Relaxed point defects in SSe2Mg3 (Immm)

Each is one defect in a periodic cell, named by the atoms that it adds and removes. Nearby atoms may have rearranged, and its site needn't be the most stable one. Unless it was free, the lattice is the bulk crystal's, which may come from another functional.

One S vacancy (Mg27S8Se18, charge +2), loosely relaxed in r2SCAN+rVV10:
53
Lattice="-11.3748 0 0 -5.6874 -5.6976 -8.06 -5.6874 -5.6976 8.06" pbc="T T T"
Mg -13.253 -5.696 -5.354
Mg -9.494 -5.697 -5.366
Mg -17.059 -5.699 -5.055
Se -17.068 -9.471 -2.681
Mg -15.155 -7.505 -2.691
Mg -11.376 -7.488 -2.699
Mg -7.6 -7.502 -2.691
S -13.275 -5.693 -2.677
S -9.477 -5.693 -2.683
Mg -15.155 -3.884 -2.69
Mg -11.376 -3.9 -2.69
Mg -7.599 -3.887 -2.688
Se -5.693 -1.92 -2.694
Se -9.509 -9.52 -2.639
S -5.692 -5.692 -2.619
S -18.999 -11.391 -0.002
Mg -17.065 -9.588 0.002
Mg -20.631 -9.401 0
Mg -13.494 -9.399 -0.006
Se -11.372 -7.677 -0.006
Se -15.207 -7.554 -0.001
Se -7.55 -7.56 -0.009
Mg -13.253 -5.698 0.001
Mg -9.494 -5.696 -0.008
Mg -5.694 -5.698 -0.002
Se -7.546 -3.834 -0.005
Se -3.832 -3.838 0.003
Se -11.375 -3.717 0.004
Mg -9.256 -1.991 -0.001
Mg -2.118 -1.99 -0.006
Mg -5.69 -1.803 -0.008
Se -13.235 -9.528 2.638
Se -9.508 -9.521 2.644
S -17.06 -5.699 2.616
Se -13.24 -1.871 2.638
Se -9.505 -1.874 2.643
Se -17.06 -9.473 2.689
Mg -15.154 -7.505 2.684
Mg -11.374 -7.491 2.686
Mg -7.596 -7.507 2.679
S -13.275 -5.699 2.677
S -9.476 -5.699 2.671
Mg -15.151 -3.889 2.691
Mg -11.374 -3.905 2.697
Mg -7.598 -3.887 2.683
Se -5.686 -1.919 2.677
Mg -5.69 -5.691 5.051
Mg -9.503 -5.695 5.346
Se -15.203 -7.561 5.418
Se -7.557 -7.564 5.406
Mg -13.257 -5.695 5.357
Se -7.562 -3.822 5.407
S -9.442 -5.695 8.058

One S vacancy (Mg27S8Se18, charge -2), loosely relaxed in r2SCAN+rVV10:
53
Lattice="-11.3748 0 0 -5.6874 -5.6976 -8.06 -5.6874 -5.6976 8.06" pbc="T T T"
Mg -5.834 -5.667 -5.635
Se -15.208 -7.562 -5.415
Se -11.401 -7.604 -5.356
Mg -13.285 -5.695 -5.426
Mg -9.485 -5.694 -5.386
Se -11.402 -3.795 -5.364
Se -7.669 -3.726 -5.272
Se -20.773 -9.427 -2.728
Mg -15.159 -7.501 -2.706
Mg -11.364 -7.522 -2.677
Mg -7.566 -7.483 -2.682
S -13.268 -5.703 -2.701
S -9.504 -5.703 -2.68
S -5.691 -5.696 -2.72
Mg -15.164 -3.901 -2.692
Mg -11.353 -3.869 -2.688
Mg -7.578 -3.901 -2.668
Se -13.253 -1.893 -2.641
Mg -20.986 -9.858 -0.089
Mg -9.616 -1.555 -0.128
S -18.848 -11.351 -0.023
Mg -17.048 -9.575 -0.009
Se -18.95 -7.595 0.002
Se -15.145 -7.623 -0.012
Se -11.35 -7.646 0
Mg -13.274 -5.697 -0.012
Mg -9.477 -5.694 0.007
Mg -5.689 -5.696 0
Se -7.606 -3.768 0.008
Se -3.801 -3.802 -0.007
Se -11.403 -3.749 -0.008
Mg -5.701 -1.822 0
S -3.904 -0.044 0.018
Mg -13.138 -9.833 0.122
Mg -1.741 -1.511 0.085
Se -9.5 -9.5 2.636
Mg -15.178 -7.488 2.665
Mg -11.398 -7.523 2.681
Mg -7.589 -7.491 2.689
S -13.25 -5.69 2.674
S -9.485 -5.69 2.695
S -5.69 -5.696 2.716
Mg -15.188 -3.91 2.673
Mg -11.389 -3.871 2.671
Mg -7.596 -3.891 2.701
Se -1.982 -1.968 2.72
Se -15.087 -7.664 5.268
Se -11.351 -3.785 5.35
Se -11.349 -7.599 5.356
Mg -13.265 -5.7 5.377
Mg -9.469 -5.698 5.421
Se -7.547 -3.828 5.41
Mg -16.92 -5.723 5.639

One S vacancy (Mg27S8Se18, charge -1, atomic moments summing to 0.3 μB), loosely relaxed in r2SCAN+rVV10:
53
Lattice="-11.3748 0 0 -5.6874 -5.6976 -8.06 -5.6874 -5.6976 8.06" pbc="T T T"
Mg -5.775 -5.678 -5.539
Mg -13.275 -5.695 -5.405
Mg -9.49 -5.691 -5.38
Se -20.809 -9.459 -2.722
Se -17.046 -9.483 -2.702
Se -13.249 -9.51 -2.663
Mg -15.167 -7.494 -2.691
Mg -11.37 -7.508 -2.686
Mg -7.571 -7.488 -2.673
S -13.267 -5.699 -2.699
S -9.493 -5.701 -2.681
S -5.689 -5.697 -2.71
Mg -15.17 -3.902 -2.685
Mg -11.362 -3.881 -2.693
Mg -7.58 -3.897 -2.675
Se -13.259 -1.898 -2.665
Mg -20.952 -9.773 -0.056
Mg -9.586 -1.621 -0.077
S -18.886 -11.378 -0.017
Mg -17.061 -9.573 -0.007
Se -18.957 -7.6 0.003
Se -15.151 -7.62 -0.009
Se -11.366 -7.631 0.001
Mg -13.284 -5.696 -0.011
Mg -9.469 -5.696 0.005
Mg -5.689 -5.695 -0.002
Se -11.387 -3.763 -0.007
Se -7.602 -3.772 0.004
Se -3.796 -3.793 -0.008
Mg -5.69 -1.82 0
S -3.867 -0.015 0.01
Mg -13.167 -9.77 0.071
Mg -1.788 -1.608 0.051
Se -17.083 -9.488 2.688
Se -9.493 -9.495 2.66
Se -13.326 -9.448 2.748
Mg -15.173 -7.494 2.669
Mg -11.39 -7.511 2.687
Mg -7.582 -7.49 2.681
S -13.26 -5.691 2.675
S -9.485 -5.694 2.693
S -5.689 -5.695 2.705
Mg -15.181 -3.904 2.667
Mg -11.382 -3.885 2.68
Mg -7.585 -3.898 2.686
Se -9.503 -1.882 2.657
Se -5.706 -1.909 2.696
Se -1.944 -1.934 2.717
Se -15.115 -7.641 5.306
Se -11.356 -7.601 5.365
Mg -13.263 -5.701 5.373
Mg -9.477 -5.697 5.399
Mg -16.978 -5.713 5.538

One Se vacancy (Mg27S9Se17, charge -2), loosely relaxed in r2SCAN+rVV10:
53
Lattice="-11.3748 0 0 -5.6874 -5.6976 -8.06 -5.6874 -5.6976 8.06" pbc="T T T"
Se -18.941 -7.587 -5.378
Se -15.168 -7.584 -5.372
Mg -13.268 -5.694 -5.382
Mg -9.497 -5.711 -5.379
Mg -5.691 -5.677 -5.394
Se -11.375 -7.61 -5.327
Se -17.05 -9.461 -2.69
Mg -15.144 -7.495 -2.68
Mg -7.598 -7.5 -2.692
S -17.047 -5.695 -2.703
S -13.246 -5.714 -2.665
S -9.445 -5.67 -2.665
Mg -15.159 -3.891 -2.691
Mg -11.364 -3.914 -2.672
Mg -7.573 -3.879 -2.682
Se -13.267 -1.913 -2.706
Se -9.5 -1.914 -2.704
Mg -11.322 -7.573 -2.423
Mg -9.617 -9.441 -0.088
S -18.985 -11.37 -0.014
Mg -17.071 -9.612 -0.005
Mg -13.238 -9.567 -0.014
Se -15.153 -7.652 -0.001
Se -7.572 -7.557 -0.01
Mg -9.683 -5.886 0.002
Mg -5.672 -5.677 -0.007
Se -15.107 -3.846 0.002
Se -7.578 -3.797 -0.002
Se -11.315 -3.75 0.006
Mg -9.452 -1.792 -0.009
Mg -5.692 -1.848 -0.012
Mg -1.91 -1.818 -0.01
S -3.812 -0.031 -0.006
Mg -13.05 -5.888 0.079
Mg -11.44 -7.434 2.417
Se -13.297 -9.505 2.645
Se -9.507 -9.454 2.63
Se -17.071 -9.48 2.69
Mg -15.147 -7.467 2.685
Mg -7.6 -7.478 2.668
S -9.445 -5.652 2.653
S -5.695 -5.706 2.69
Mg -15.175 -3.88 2.676
Mg -11.39 -3.911 2.682
Mg -7.575 -3.876 2.672
S -13.337 -5.625 2.8
Se -11.374 -7.607 5.306
Se -15.118 -3.836 5.314
Mg -13.261 -5.705 5.375
Mg -9.5 -5.715 5.362
Mg -5.677 -5.682 5.365
Se -7.615 -3.826 5.396
S -5.731 -5.692 8.049

One Se vacancy (Mg27S9Se17, charge -1, atomic moments summing to 0.3 μB), relaxed in r2SCAN+rVV10:
53
Lattice="-11.3748 0 0 -5.6874 -5.6976 -8.06 -5.6874 -5.6976 8.06" pbc="T T T"
Se -18.949 -7.59 -5.38
Se -15.168 -7.592 -5.378
Mg -13.267 -5.695 -5.38
Mg -9.49 -5.705 -5.376
Mg -5.692 -5.683 -5.387
Se -11.375 -7.606 -5.336
Se -17.053 -9.473 -2.686
Se -13.281 -9.502 -2.664
Mg -15.154 -7.496 -2.686
Mg -7.594 -7.501 -2.694
S -17.056 -5.694 -2.698
S -13.247 -5.712 -2.665
S -9.463 -5.684 -2.677
Mg -15.161 -3.889 -2.69
Mg -11.366 -3.903 -2.679
Mg -7.58 -3.882 -2.685
Se -9.491 -1.909 -2.7
Mg -11.338 -7.546 -2.468
Mg -9.576 -9.481 -0.061
S -18.977 -11.377 -0.01
S -11.399 -11.372 -0.009
Mg -17.07 -9.602 -0.004
Mg -13.25 -9.568 -0.008
Se -15.144 -7.628 -0.002
Se -7.586 -7.577 -0.012
Mg -13.079 -5.864 0.045
Mg -9.667 -5.872 -0.001
Mg -5.679 -5.686 -0.005
Se -15.122 -3.839 -0.001
Se -11.345 -3.765 0.005
Se -7.598 -3.815 -0.002
Mg -9.461 -1.799 -0.011
Mg -5.695 -1.848 -0.01
Mg -1.906 -1.815 -0.008
S -3.8 -0.014 -0.007
Mg -11.413 -7.461 2.463
Se -9.502 -9.459 2.639
Se -17.064 -9.482 2.686
Se -13.282 -9.487 2.654
Mg -15.153 -7.474 2.683
Mg -7.591 -7.482 2.671
S -13.305 -5.658 2.746
S -9.465 -5.673 2.667
S -5.693 -5.7 2.689
Mg -15.166 -3.888 2.681
Mg -11.387 -3.904 2.685
Mg -7.579 -3.882 2.678
Se -11.374 -7.606 5.317
Se -15.137 -3.812 5.339
Se -18.954 -7.6 5.358
Mg -13.267 -5.698 5.363
Mg -9.493 -5.706 5.363
Mg -5.675 -5.681 5.365

One interstitial S atom (Mg27S10Se18, charge -2), loosely relaxed in r2SCAN+rVV10:
55
Lattice="-11.3748 0 0 -5.6874 -5.6976 -8.06 -5.6874 -5.6976 8.06" pbc="T T T"
S -9.49 -5.698 -8.046
S -15.252 -5.754 -6.757
Se -11.388 -7.583 -5.382
Mg -9.484 -5.697 -5.406
Se -11.37 -3.803 -5.369
Se -7.555 -3.813 -5.38
Mg -17.06 -5.731 -5.281
Mg -13.361 -5.695 -5.329
Se -17.077 -9.478 -2.678
Se -13.266 -9.471 -2.678
Se -9.48 -9.476 -2.681
Mg -15.158 -7.56 -2.651
Mg -11.389 -7.518 -2.701
Mg -7.573 -7.522 -2.694
S -17.045 -5.696 -2.69
S -13.272 -5.696 -2.68
S -9.469 -5.69 -2.689
Mg -11.391 -3.877 -2.695
Mg -7.57 -3.875 -2.691
Mg -15.157 -3.837 -2.683
Se -13.272 -1.932 -2.682
Se -9.478 -1.906 -2.691
Se -5.697 -1.928 -2.69
Mg -17.014 -9.602 -0.026
Mg -13.317 -9.609 -0.042
Mg -20.843 -9.521 0.007
Se -15.167 -7.587 0.021
Se -11.374 -7.59 -0.015
Se -7.566 -7.576 -0.017
Mg -13.248 -5.695 -0.013
Mg -9.476 -5.699 0.036
Mg -5.702 -5.69 -0.029
Se -15.169 -3.803 0.02
Se -11.382 -3.798 0.004
Se -7.57 -3.796 0.004
Mg -9.482 -1.937 -0.039
Mg -5.654 -1.759 -0.031
Mg -1.935 -1.763 -0.047
Mg -15.153 -7.546 2.715
Mg -11.344 -7.482 2.706
Mg -7.555 -7.443 2.713
S -17.042 -5.692 2.683
S -13.28 -5.7 2.687
S -9.484 -5.701 2.666
Mg -11.349 -3.924 2.726
Mg -7.572 -3.933 2.727
Mg -15.162 -3.85 2.716
Se -13.257 -1.896 2.67
Se -9.41 -9.076 2.918
Se -9.441 -2.326 2.98
Mg -13.222 -5.689 5.387
Mg -9.482 -5.698 5.364
Mg -5.744 -5.69 5.362
S -6.095 -5.675 7.713
S -12.889 -5.664 7.773

One interstitial S atom (Mg27S10Se18, charge -1, atomic moments summing to 0.6 μB), loosely relaxed in r2SCAN+rVV10:
55
Lattice="-11.3748 0 0 -5.6874 -5.6976 -8.06 -5.6874 -5.6976 8.06" pbc="T T T"
S -15.464 -6.29 -6.462
Se -18.912 -7.558 -5.39
Se -11.377 -7.568 -5.387
Mg -13.345 -5.672 -5.421
Mg -9.488 -5.691 -5.405
Mg -5.824 -5.55 -5.112
Se -13.244 -9.467 -2.662
Se -9.467 -9.452 -2.699
Mg -11.382 -7.506 -2.692
Mg -7.596 -7.529 -2.673
S -13.274 -5.675 -2.704
S -9.464 -5.667 -2.703
Mg -11.403 -3.887 -2.708
Mg -7.584 -3.857 -2.684
Mg -15.129 -3.819 -2.692
Se -17.094 -9.493 -2.646
Mg -15.144 -7.487 -2.552
S -5.668 -5.677 -2.646
Mg -9.447 -1.953 -0.24
Mg -13.282 -9.565 -0.056
S -15.165 -11.378 -0.005
Mg -17.053 -9.588 -0.026
Se -15.156 -7.574 0.029
Se -11.369 -7.572 -0.019
Se -7.571 -7.58 -0.01
Mg -13.236 -5.669 -0.017
Mg -9.474 -5.717 0.027
Mg -5.693 -5.684 -0.008
Se -11.358 -3.77 -0.004
Se -7.574 -3.779 0.002
Se -3.778 -3.766 0.006
Mg -5.659 -1.741 -0.025
Mg -1.845 -1.714 -0.037
Mg -20.922 -9.801 0.105
Se -17.068 -9.485 2.674
Se -13.285 -9.444 2.659
Mg -15.157 -7.496 2.664
Mg -7.591 -7.478 2.68
Mg -11.339 -7.446 2.671
S -17.02 -5.695 2.663
S -13.263 -5.672 2.675
S -9.466 -5.734 2.669
Mg -7.456 -3.982 2.685
Mg -11.38 -3.928 2.711
Mg -15.12 -3.819 2.697
Se -9.458 -9.218 2.778
Se -9.357 -2.491 3.147
Se -15.159 -7.585 5.285
Mg -9.466 -5.655 5.341
Mg -5.715 -5.648 5.27
Se -18.958 -7.599 5.352
Se -11.379 -7.594 5.363
Mg -13.241 -5.65 5.386
S -5.92 -5.576 7.664
S -13.084 -5.64 7.896

One interstitial Se atom (Mg27S9Se19, charge -2), relaxed in r2SCAN+rVV10:
55
Lattice="-11.3748 0 0 -5.6874 -5.6976 -8.06 -5.6874 -5.6976 8.06" pbc="T T T"
S -9.487 -5.702 -8.038
Se -15.285 -5.742 -6.809
Se -11.375 -7.593 -5.373
Mg -9.479 -5.699 -5.409
Se -11.354 -3.794 -5.366
Se -7.56 -3.807 -5.385
Mg -13.318 -5.69 -5.282
Mg -5.73 -5.738 -5.173
Se -17.079 -9.471 -2.682
Se -13.266 -9.454 -2.683
Se -9.482 -9.471 -2.71
Mg -11.39 -7.517 -2.698
Mg -7.58 -7.529 -2.695
S -13.272 -5.699 -2.666
S -9.468 -5.692 -2.687
Mg -11.391 -3.88 -2.697
Mg -7.577 -3.87 -2.695
Mg -15.155 -3.831 -2.678
Se -13.272 -1.951 -2.683
Se -5.699 -1.932 -2.682
Mg -15.154 -7.569 -2.648
S -17.048 -5.698 -2.648
Mg -9.446 -9.392 -0.054
Mg -9.5 -2.052 -0.091
Mg -16.994 -9.598 -0.024
Mg -13.312 -9.618 -0.04
Se -15.16 -7.593 0.028
Se -11.392 -7.576 -0.012
Se -7.542 -7.546 -0.014
Mg -13.27 -5.698 -0.002
Mg -9.48 -5.699 0.041
Mg -5.675 -5.684 -0.006
Se -11.407 -3.825 0.003
Se -7.555 -3.816 0.002
Se -3.792 -3.796 0.02
Mg -5.654 -1.753 -0.023
Mg -1.939 -1.764 -0.045
Mg -15.143 -7.548 2.71
Mg -11.349 -7.479 2.713
Mg -7.552 -7.446 2.722
S -17.044 -5.694 2.692
S -13.278 -5.703 2.696
S -9.483 -5.701 2.665
Mg -15.157 -3.854 2.704
Mg -11.352 -3.931 2.729
Mg -7.574 -3.929 2.73
Se -13.265 -1.911 2.673
Se -9.416 -9.067 2.922
Se -9.451 -2.319 2.972
Se -15.165 -7.609 5.347
Mg -5.743 -5.692 5.326
Mg -13.225 -5.689 5.396
Mg -9.473 -5.698 5.374
S -6.13 -5.686 7.648
S -12.855 -5.648 7.766

One interstitial Mg atom (Mg28S9Se18, charge +2), loosely relaxed in r2SCAN+rVV10:
55
Lattice="-11.3748 0 0 -5.6874 -5.6976 -8.06 -5.6874 -5.6976 8.06" pbc="T T T"
Se -15.212 -7.567 -5.376
Se -11.335 -7.559 -5.385
Mg -9.433 -5.658 -5.362
Mg -5.731 -5.662 -5.361
Mg -13.265 -5.392 -4.957
Se -17.054 -9.488 -2.693
Se -13.27 -9.455 -2.701
Se -9.489 -9.489 -2.694
Mg -7.585 -7.511 -2.69
S -17.062 -5.7 -2.684
S -9.481 -5.698 -2.686
Mg -15.196 -3.888 -2.665
Mg -11.345 -3.886 -2.661
Mg -7.582 -3.905 -2.709
Se -13.268 -1.908 -2.684
Mg -15.191 -7.511 -2.648
Mg -11.352 -7.511 -2.648
S -13.274 -5.699 -2.573
Mg -9.926 -1.79 -0.235
Mg -5.241 -1.792 -0.236
S -15.104 -11.332 -0.014
S -11.434 -11.328 -0.004
Mg -20.854 -9.572 -0.005
Mg -17.055 -9.575 -0.005
Mg -13.27 -9.539 -0.011
Se -18.954 -7.622 -0.003
Se -15.167 -7.614 0.003
Se -11.371 -7.615 0.006
Mg -17.04 -5.747 -0.01
Mg -9.495 -5.747 -0.013
Se -7.578 -3.875 0.004
Se -15.135 -3.834 0.022
Se -11.401 -3.837 0.029
Mg -1.894 -1.797 0.009
Mg -13.268 -5.743 0.06
Mg -7.587 -1.821 1.261
Se -17.034 -9.476 2.691
Se -13.266 -9.471 2.694
Se -9.498 -9.484 2.69
Mg -15.148 -7.51 2.674
Mg -11.385 -7.513 2.675
Mg -7.581 -7.546 2.677
S -17.025 -5.738 2.681
S -13.267 -5.712 2.692
S -9.51 -5.74 2.684
Mg -15.134 -3.92 2.706
Mg -11.406 -3.92 2.71
Se -1.899 -1.903 2.678
Mg -7.583 -4.232 2.825
Se -15.161 -7.612 5.333
Se -11.371 -7.616 5.335
Mg -13.267 -5.692 5.333
Mg -9.469 -5.678 5.344
Mg -5.697 -5.678 5.344
S -13.264 -5.671 7.944

One interstitial Mg atom (Mg28S9Se18, charge +1, atomic moments summing to 0.3 μB), relaxed in r2SCAN+rVV10:
55
Lattice="-11.3748 0 0 -5.6874 -5.6976 -8.06 -5.6874 -5.6976 8.06" pbc="T T T"
Mg -9.45 -5.698 -5.363
Mg -5.713 -5.697 -5.365
Mg -13.265 -5.149 -4.852
Se -13.266 -9.49 -2.693
Mg -15.19 -7.52 -2.676
Mg -11.345 -7.52 -2.678
Mg -7.581 -7.517 -2.697
S -9.461 -5.689 -2.663
S -5.702 -5.686 -2.666
Mg -15.227 -3.881 -2.657
Mg -11.315 -3.883 -2.651
Mg -7.581 -3.896 -2.706
Se -13.269 -1.936 -2.703
S -13.266 -5.71 -2.539
Mg -9.8 -1.853 -0.197
Mg -5.361 -1.864 -0.192
Mg -20.836 -9.603 -0.021
Mg -17.083 -9.606 -0.017
Mg -13.27 -9.58 -0.007
Se -15.167 -7.63 -0.008
Se -11.368 -7.632 -0.008
Se -7.585 -7.574 -0.006
Mg -13.263 -5.77 0.029
Mg -17.052 -5.72 -0.003
Mg -9.491 -5.719 0
Se -15.122 -3.856 -0.01
Se -11.414 -3.847 -0.002
Mg -1.896 -1.804 0.001
Se -7.587 -3.695 0.064
Mg -7.592 -1.488 1.528
Se -13.267 -9.492 2.674
Se -16.966 -9.433 2.672
Se -9.567 -9.433 2.674
Mg -15.146 -7.514 2.655
Mg -11.386 -7.515 2.655
Mg -7.582 -7.51 2.665
S -17.048 -5.746 2.667
S -13.268 -5.735 2.673
S -9.486 -5.74 2.678
Mg -11.425 -3.951 2.693
Mg -15.114 -3.95 2.692
Se -9.653 -2.017 2.709
Se -5.522 -2.019 2.695
Se -13.272 -1.906 2.673
Mg -7.578 -4.134 2.789
Se -15.163 -7.626 5.316
Se -11.37 -7.621 5.323
Mg -13.269 -5.703 5.298
Mg -9.475 -5.695 5.346
Mg -5.688 -5.696 5.343
Se -11.367 -3.798 5.371
Se -3.791 -3.798 5.364
S -13.277 -5.666 7.816
S -9.453 -5.692 8.038
S -5.72 -5.688 8.032

S in place of one Mg atom (Mg26S10Se18, charge +2), loosely relaxed in r2SCAN+rVV10:
54
Lattice="-11.3748 0 0 -5.6874 -5.6976 -8.06 -5.6874 -5.6976 8.06" pbc="T T T"
Mg -9.484 -5.701 -5.677
Mg -17.042 -5.703 -5.362
Mg -13.288 -5.702 -5.372
Se -11.353 -3.818 -5.395
Se -7.602 -3.819 -5.393
Se -17.068 -9.488 -2.68
Se -13.27 -9.487 -2.668
Se -9.483 -9.459 -2.674
Mg -18.884 -7.565 -2.708
Mg -11.457 -7.56 -2.724
Mg -15.172 -7.494 -2.709
S -13.267 -5.699 -2.69
S -5.704 -5.699 -2.679
Mg -15.173 -3.904 -2.697
Mg -11.455 -3.834 -2.731
Mg -7.511 -3.831 -2.712
Se -13.271 -1.906 -2.669
Se -9.481 -1.93 -2.687
Se -5.695 -1.905 -2.681
S -9.504 -5.678 -2.368
S -9.515 -5.679 -0.198
Mg -13.333 -9.657 -0.024
Mg -20.848 -9.624 0.005
Mg -17.043 -9.626 -0.028
Se -15.163 -7.63 -0.008
Se -11.304 -7.509 -0.017
Se -7.641 -7.536 0
Mg -17.031 -5.704 0.014
Mg -13.325 -5.703 -0.003
Se -11.298 -3.893 -0.026
Se -7.649 -3.868 -0.005
Se -3.791 -3.768 0.003
Mg -9.473 -1.76 -0.008
Mg -5.655 -1.754 -0.029
Mg -1.967 -1.73 -0.023
Se -9.481 -9.486 2.682
Mg -15.164 -7.492 2.69
Mg -11.361 -7.493 2.705
Mg -7.594 -7.491 2.701
S -17.059 -5.702 2.69
S -13.262 -5.7 2.673
S -9.474 -5.707 2.713
Mg -15.165 -3.913 2.7
Mg -11.362 -3.912 2.711
Mg -7.591 -3.918 2.707
Se -9.48 -1.926 2.664
Se -5.668 -1.891 2.661
Se -1.914 -1.889 2.662
Mg -13.29 -5.694 5.348
Mg -9.483 -5.697 5.31
Mg -17.047 -5.695 5.358
S -13.258 -5.699 8.049
S -9.495 -5.695 7.967
S -5.712 -5.698 8.054

S in place of one Mg atom (Mg26S10Se18, charge -2), loosely relaxed in r2SCAN+rVV10:
54
Lattice="-11.3748 0 0 -5.6874 -5.6976 -8.06 -5.6874 -5.6976 8.06" pbc="T T T"
S -13.253 -5.716 -8.029
Se -11.397 -7.574 -5.367
Mg -17.043 -5.683 -5.384
Mg -13.314 -5.657 -5.392
Mg -9.439 -5.722 -5.385
Se -7.635 -3.934 -5.385
Se -15.13 -3.829 -5.382
S -13.248 -5.721 -2.751
Mg -15.141 -3.924 -2.759
Se -17.012 -9.495 -2.662
Mg -15.163 -7.568 -2.727
Mg -7.54 -7.52 -2.716
S -17.034 -5.748 -2.693
S -9.448 -5.736 -2.683
Mg -11.295 -3.903 -2.708
Mg -7.512 -3.897 -2.74
Se -13.207 -1.939 -2.686
Se -9.456 -1.942 -2.685
Mg -11.317 -7.546 -2.638
Se -5.54 -2.036 -2.547
Mg -13.213 -5.768 -0.268
Se -15.169 -7.661 -0.064
Se -11.365 -7.61 -0.058
Se -3.809 -3.786 -0.07
Mg -16.997 -9.608 0.006
Mg -13.217 -9.585 0.041
Mg -9.528 -9.546 0.047
Se -18.931 -7.643 -0.031
Mg -17.035 -5.73 0.012
Se -11.331 -3.81 -0.025
Se -7.563 -3.829 -0.027
Mg -9.475 -1.866 0.004
Mg -5.655 -1.822 0.009
Mg -1.872 -1.834 0.002
S -11.334 -0.029 -0.032
S -3.755 -0.025 -0.018
Mg -9.474 -5.753 0.096
S -13.661 -5.384 2.057
Se -17.033 -9.478 2.678
Mg -14.959 -7.483 2.67
Mg -7.611 -7.522 2.677
S -17.061 -5.723 2.675
S -9.274 -5.628 2.677
Mg -11.409 -4.211 2.717
Mg -7.555 -3.907 2.677
Mg -3.94 -3.774 2.693
Se -13.227 -1.943 2.676
Se -9.481 -1.932 2.668
S -12.417 -6.491 3.5
Mg -9.457 -5.755 5.269
Mg -17.036 -5.737 5.332
Se -15.108 -3.85 5.351
Se -7.539 -3.818 5.392
Mg -13.238 -5.715 5.596

S in place of one Mg atom (Mg26S10Se18, charge -4), relaxed in r2SCAN+rVV10:
54
Lattice="-11.3748 0 0 -5.6874 -5.6976 -8.06 -5.6874 -5.6976 8.06" pbc="T T T"
S -13.291 -5.665 -7.913
S -9.468 -5.665 -7.906
Se -15.185 -7.579 -5.384
Se -7.568 -7.582 -5.379
Mg -13.376 -5.62 -5.353
Mg -9.382 -5.632 -5.354
Mg -5.694 -5.637 -5.373
Se -11.394 -7.488 -5.257
Se -15.137 -3.795 -5.332
Se -7.629 -3.808 -5.343
Se -13.274 -9.497 -2.659
Mg -18.94 -7.58 -2.744
Mg -15.175 -7.575 -2.742
S -17.071 -5.766 -2.691
S -13.293 -5.682 -2.662
S -9.475 -5.688 -2.672
Mg -11.382 -3.9 -2.692
Mg -7.52 -3.854 -2.703
Mg -3.862 -3.86 -2.695
Mg -11.38 -7.566 -2.587
Se -5.692 -2.061 -2.139
Mg -17.062 -9.677 -0.08
Se -15.223 -7.652 -0.063
Se -18.913 -7.648 -0.065
Se -11.38 -7.585 -0.075
Se -15.153 -3.811 -0.054
Mg -20.884 -9.553 0.047
Mg -13.248 -9.558 0.045
Mg -13.292 -5.725 0.028
Mg -9.473 -5.732 0.023
Mg -5.694 -5.666 0.02
Se -11.378 -3.756 -0.008
Se -7.618 -3.817 -0.041
Mg -9.424 -1.788 0.008
Mg -1.956 -1.788 0.011
Mg -5.681 -1.714 0.246
S -13.809 -5.383 2.454
S -8.972 -5.441 2.471
Mg -15.129 -7.466 2.636
Mg -7.588 -7.485 2.641
Mg -11.396 -4.519 2.583
Se -17.062 -9.446 2.708
S -5.699 -5.71 2.68
Mg -7.444 -3.723 2.707
Mg -3.975 -3.692 2.698
S -11.455 -6.843 3.13
Mg -9.813 -6.096 4.706
Mg -13.013 -6.018 4.759
Mg -5.689 -5.662 5.327
Se -11.35 -3.875 5.299
Se -15.154 -7.567 5.367
Se -7.593 -7.558 5.383
Se -15.135 -3.819 5.396
S -17.058 -5.696 8.059

S in place of one Mg atom (Mg26S10Se18, charge +1, atomic moments summing to 0.7 μB), loosely relaxed in r2SCAN+rVV10:
54
Lattice="-11.3748 0 0 -5.6874 -5.6976 -8.06 -5.6874 -5.6976 8.06" pbc="T T T"
Mg -9.48 -5.704 -5.666
Mg -17.055 -5.704 -5.368
Mg -13.281 -5.701 -5.376
Se -3.794 -3.8 -5.371
Se -7.637 -7.549 -5.336
Se -11.322 -3.851 -5.343
Se -13.268 -9.484 -2.682
Se -9.48 -9.457 -2.673
Mg -18.88 -7.575 -2.66
Mg -15.177 -7.497 -2.698
Mg -11.459 -7.549 -2.722
S -13.281 -5.693 -2.686
S -5.711 -5.705 -2.677
Mg -15.177 -3.899 -2.689
Mg -11.465 -3.817 -2.666
Mg -7.523 -3.833 -2.711
Se -9.482 -1.909 -2.689
Se -5.696 -1.914 -2.694
S -9.53 -5.655 -2.39
S -9.494 -5.703 -0.27
S -11.39 -11.339 -0.004
Mg -20.813 -9.609 0.01
Mg -17.029 -9.637 -0.016
Mg -13.309 -9.636 -0.028
Se -18.833 -7.731 0.022
Se -15.101 -7.62 -0.008
Se -11.281 -7.492 -0.034
Mg -17.05 -5.741 0.015
Mg -13.293 -5.654 0.002
Se -7.668 -3.897 -0.022
Se -3.859 -3.778 0.003
Se -11.506 -3.665 0.011
Mg -9.519 -1.792 -0.004
Mg -5.671 -1.778 -0.034
Mg -1.935 -1.762 -0.02
S -7.577 -0.057 -0.01
Se -13.275 -9.497 2.672
Mg -15.164 -7.497 2.685
Mg -11.35 -7.479 2.685
Mg -7.594 -7.496 2.671
S -17.051 -5.705 2.693
S -13.266 -5.691 2.679
S -9.469 -5.711 2.711
Mg -15.162 -3.903 2.694
Mg -11.356 -3.913 2.665
Mg -7.604 -3.929 2.687
Se -9.484 -1.917 2.674
Se -5.687 -1.905 2.664
Se -7.604 -7.586 5.349
Mg -9.482 -5.7 5.28
Mg -17.055 -5.692 5.366
Mg -13.281 -5.691 5.357
Se -11.358 -3.812 5.35
S -9.481 -5.707 7.966
